Relaxed structures from a DFT study of an O vacancy in a stack of amorphous HfO2 between TaN(001) electrodes with 4.8 more O per nm²

They can include metastable forms and reference structures, such as a clean host or a free molecule. Learned potentials proposed many of the starting structures, and made any amorphous part.

A periodic cell (Hf57N65O125Ta65), relaxed in r2SCAN:
312
Lattice="11.2093 0 0 0 11.2093 0 -0.2153 0.2225 28.7962" pbc="T T T"
N 5.837 1.357 0.031
Ta 7.872 2.018 0.016
Ta 10.718 0.146 0.083
Ta 3.694 1.138 0.107
Ta 1.032 2.759 0.124
Ta 5.497 3.588 0.068
Ta 1.896 9.775 0.121
N 4.082 10.173 0.123
N 8.419 10.79 0.115
N 3.248 3.246 0.177
N 4.98 5.723 0.165
N 9.216 6.566 0.178
N 6.82 8.309 0.204
N 11.011 9.234 0.231
Ta 9.627 4.384 0.253
N 0.564 4.867 0.261
N 2.297 7.623 0.256
N 2.82 5.425 1.558
N 6.224 10.37 1.945
Ta 7.579 4.012 2.032
N 0.152 7.045 2.048
Ta 1.525 0.533 2.076
Ta 10.219 2.288 2.057
N 4.521 7.993 2.095
N 8.926 8.75 2.088
N 3.617 1.266 2.178
N 8.027 1.803 2.249
N 6.984 6.095 2.151
Ta 5.839 1.32 2.292
Ta 3.166 3.467 2.325
N 5.407 3.574 2.271
N 2.066 9.552 2.295
Ta 4.112 10.265 2.269
Ta 8.292 10.818 2.281
N 10.528 0.107 2.4
N 1.119 2.765 2.388
N 9.81 4.45 2.39
Ta 0.838 5.006 2.375
Ta 4.805 5.747 2.378
Ta 9.139 6.614 2.357
Ta 2.391 7.353 2.363
Ta 6.745 8.275 2.357
Ta 11.133 9.215 2.384
N 1.605 0.617 4.296
Ta 3.756 0.926 4.28
N 10.118 2.221 4.285
N 7.509 4.008 4.288
Ta 0.365 7.072 4.298
Ta 4.564 7.8 4.335
Ta 6.337 10.595 4.325
Ta 7.246 6.259 4.395
Ta 8.74 8.65 4.396
N 8.552 10.882 4.42
Ta 7.979 1.847 4.505
N 3.157 3.09 4.542
Ta 5.262 3.679 4.468
Ta 2.862 5.351 4.53
N 9.47 6.561 4.521
Ta 1.842 9.689 4.479
N 4.12 10.007 4.538
Ta 10.693 0.113 4.634
N 5.803 1.545 4.57
Ta 1.023 2.687 4.628
N 0.649 4.903 4.593
N 2.447 7.575 4.641
N 10.88 9.114 4.572
Ta 9.698 4.393 4.68
N 5.079 5.786 4.686
N 6.596 8.421 4.65
N 3.545 0.953 6.506
N 6.285 10.607 6.519
Ta 1.402 0.685 6.603
N 7.909 1.805 6.632
Ta 10.106 2.428 6.615
N 5.582 3.703 6.643
Ta 7.74 4.03 6.568
N 7.164 6.21 6.636
N 0.261 7.044 6.636
N 4.467 7.941 6.59
N 8.819 8.75 6.632
N 2.008 9.76 6.636
Ta 8.445 10.793 6.594
Ta 3.404 3.12 6.744
Ta 0.63 4.758 6.722
N 2.791 5.346 6.747
Ta 9.318 6.744 6.708
Ta 11.032 9.29 6.737
Ta 5.648 1.511 6.805
N 10.474 0.253 6.936
N 1.13 2.76 6.928
Ta 2.336 7.604 6.88
Ta 6.582 8.393 6.861
Ta 4.189 10.114 6.851
N 9.783 4.617 7.033
Ta 4.992 5.8 6.974
N 1.582 0.534 8.745
Ta 8.073 2.141 8.744
N 10.151 2.358 8.733
N 8.391 10.839 8.719
Ta 3.787 0.984 8.828
N 7.628 4.129 8.764
N 9.308 6.806 8.846
Ta 6.319 10.347 8.79
N 3.095 3.055 8.876
Ta 5.271 3.647 8.889
N 0.679 5.075 8.852
Ta 7.196 6.186 8.888
Ta 4.599 7.832 8.934
Ta 1.999 9.547 8.889
N 5.982 1.465 8.972
Ta 2.869 5.218 8.991
Ta 0.405 7.253 8.951
N 10.911 9.222 8.976
N 2.543 7.366 9.056
N 6.873 8.301 9.074
N 4.126 9.982 9.085
Ta 10.383 11.169 9.112
Ta 9.904 4.492 9.329
N 5.008 5.736 9.286
Ta 0.934 2.42 9.456
Ta 8.805 8.733 9.692
O 11.107 0.942 10.648
O 7.993 2.246 10.757
O 11.011 3.526 10.828
O 6.222 10.555 10.796
O 4.062 0.832 10.932
O 5.173 3.482 10.885
O 2.685 4.948 10.947
O 7.185 5.88 10.882
O 9.424 10.273 10.913
O 0.681 7.145 11.016
O 2.203 9.632 10.965
O 9.751 5.438 11.06
O 4.687 7.862 11.072
O 1.896 2.211 11.162
Hf 6.074 1.361 11.251
Hf 5.287 5.915 11.55
O 8.497 8.079 11.468
Hf 4.249 9.909 11.547
Hf 0.694 5.225 11.92
Hf 3.451 3.072 12.224
Hf 0.832 0.906 12.45
Hf 8.621 6.245 12.515
Hf 1.337 8.501 12.5
Hf 8.826 2.585 12.576
O 0.212 10.207 12.703
O 7.523 1.075 12.835
Hf 9.357 9.583 12.806
O 5.197 2.243 13.017
O 7.87 4.303 12.995
O 4.362 4.864 13.052
O 6.501 6.628 13.09
O 5.256 10.72 13.091
O 1.869 4.044 13.226
O 10.361 7.888 13.196
O 10.566 1.883 13.35
O 3.174 9.12 13.266
O 2.576 1.328 13.392
O 1.628 6.566 13.358
O 10.515 5.338 13.483
O 7.722 8.957 14.136
Hf 5.968 0.863 14.214
O 9.424 10.825 14.432
Hf 2.997 5.211 14.543
O 8.528 2.614 14.715
O 4.274 6.967 14.673
O 8.452 6.258 14.808
Hf -0.106 6.751 14.847
Hf 6.312 7.568 14.821
O 1.198 8.593 14.834
Hf 7.44 4.328 15.025
O 0.676 0.431 15.189
O 3.331 3.216 15.191
Hf 3.29 8.564 15.328
Hf 2.547 1.217 15.397
Hf 9.985 1.4 15.438
O 4.476 0.71 15.622
O 5.19 9.237 15.707
O 7.069 0.165 15.785
O 1.653 6.196 15.856
O 10.043 8.353 15.887
Hf 8.357 9.789 15.921
O 6.16 3.102 16.01
O 6.322 5.916 16.107
O -0.09 2.858 16.246
Hf 0.398 9.818 16.194
O 2.544 10.304 16.508
O 10.545 5.761 16.733
O 7.392 8.119 16.68
O 3.762 5.153 16.808
O 9.905 10.853 16.845
O 8.418 4.361 16.857
Hf 8.629 6.505 16.902
Hf 4.325 3.234 16.997
Hf 5.503 10.783 17.087
O 2.683 1.978 17.281
O 3.526 7.669 17.266
O 8.965 1.83 17.484
Hf 10.402 3.917 17.666
O 5.436 1.591 17.895
Hf 2.121 6.227 17.854
Hf 5.252 6.417 17.874
O 0.871 8.863 17.925
O 7.238 10.233 17.972
Hf 7.237 2.8 18.06
O 0.796 0.468 18.197
O 1.262 4.34 18.385
O 9.458 7.615 18.404
O 5.737 4.305 18.452
O 7.363 6.321 18.659
Hf 2.314 10.29 18.748
Hf 10.043 0.48 18.75
O 4.471 10.616 18.855
Hf 1.701 2.309 18.997
O 5.64 8.098 19.13
Hf 7.677 8.548 19.088
O 10.874 2.463 19.152
O 3.733 5.941 19.215
O 3.656 3.097 19.255
O 8.562 3.754 19.324
O 0.998 6.78 19.545
O 9.378 9.887 19.492
Hf 10.891 8.397 19.61
O 6.816 1.694 19.845
Hf 4.717 1.332 19.873
O 2.685 0.813 20.015
O 2.949 8.992 20.182
O 0.751 10.074 20.156
Hf 4.549 4.523 20.398
O 10.353 5.032 20.382
Hf 8.236 5.452 20.398
O 9.218 1.218 20.473
O 8.497 7.417 20.78
Hf 4.873 9.115 20.792
Hf 10.06 2.997 21.008
O 7.073 9.488 20.978
Hf 1.14 5.416 21.097
O 1.088 3.194 21.198
O 6.374 4.934 21.228
Hf 7.528 0.357 21.258
O 5.341 11.3 21.408
O 4.865 2.752 21.525
O 3.157 5.025 21.759
O 4.848 7.457 21.845
O 10.884 8.404 21.753
Hf 1.727 9.496 21.884
O 8.579 4.129 22.109
O 1.933 7.233 22.112
Hf 8.64 8.614 22.424
O 3.623 9.902 22.436
O 8.988 10.632 22.402
O 0.964 11.306 22.603
O 7.315 1.641 22.741
O 10.479 2.047 22.744
Hf 6.449 3.404 22.727
O 0.152 5.339 22.812
Hf 1.234 2.201 23.099
Hf 3.745 6.508 23.161
O 9.32 6.876 23.243
Hf 4.445 0.219 23.424
Hf 0.323 7.357 23.514
Hf 10.404 11.138 23.73
Hf 9.322 4.929 23.938
O 2.939 1.445 24.05
O 1.486 9.017 24.013
O 4.983 4.953 24.115
O 7.458 8.39 24.082
O 6.213 10.796 24.09
O 10.089 9.108 24.203
O 5.356 2.179 24.33
O 2.008 3.724 24.276
O 7.488 3.764 24.46
O 2.171 6.617 24.599
O 4.579 7.964 24.569
O 9.038 0.94 24.801
O 0.51 1.186 24.928
O 10.439 3.729 24.993
O 10.735 6.339 25.12
O 3.623 10.436 25.081
Hf 7.102 1.309 25.154
Hf 3.738 3.195 25.371
O 8.264 5.864 25.417
Hf 9.074 7.735 25.415
Hf 6.143 9.241 25.422
Hf 2.853 8.429 25.549
Hf 0.965 4.891 25.663
Hf 6.365 5.098 25.676
Hf 2.118 0.352 25.927
Hf 10.08 2.114 26.346
O 2.854 4.654 26.523
O 6.395 11.159 26.55
O 7.899 8.959 26.596
O 3.377 1.683 26.707
O 7.957 2.227 26.739
O 5.304 3.761 26.708
O 1.834 9.783 26.836
O 10.488 0.267 26.938
O 0.618 3.231 26.909
O 6.372 6.666 26.863
O 1.053 6.442 27.097
O 3.505 7.226 27.076
O 10.131 8.067 27.114
O 5.032 9.166 27.108
Ta 2.632 5.796 28.272
Ta 5.975 10.534 28.444
N 1.409 0.936 28.529
N 7.359 4.362 28.484
Ta 8.75 8.941 28.469
N 9.836 2.506 28.562
Ta 0.017 7.255 28.646
Ta 4.341 8.13 28.717
Ta 6.842 6.405 28.752
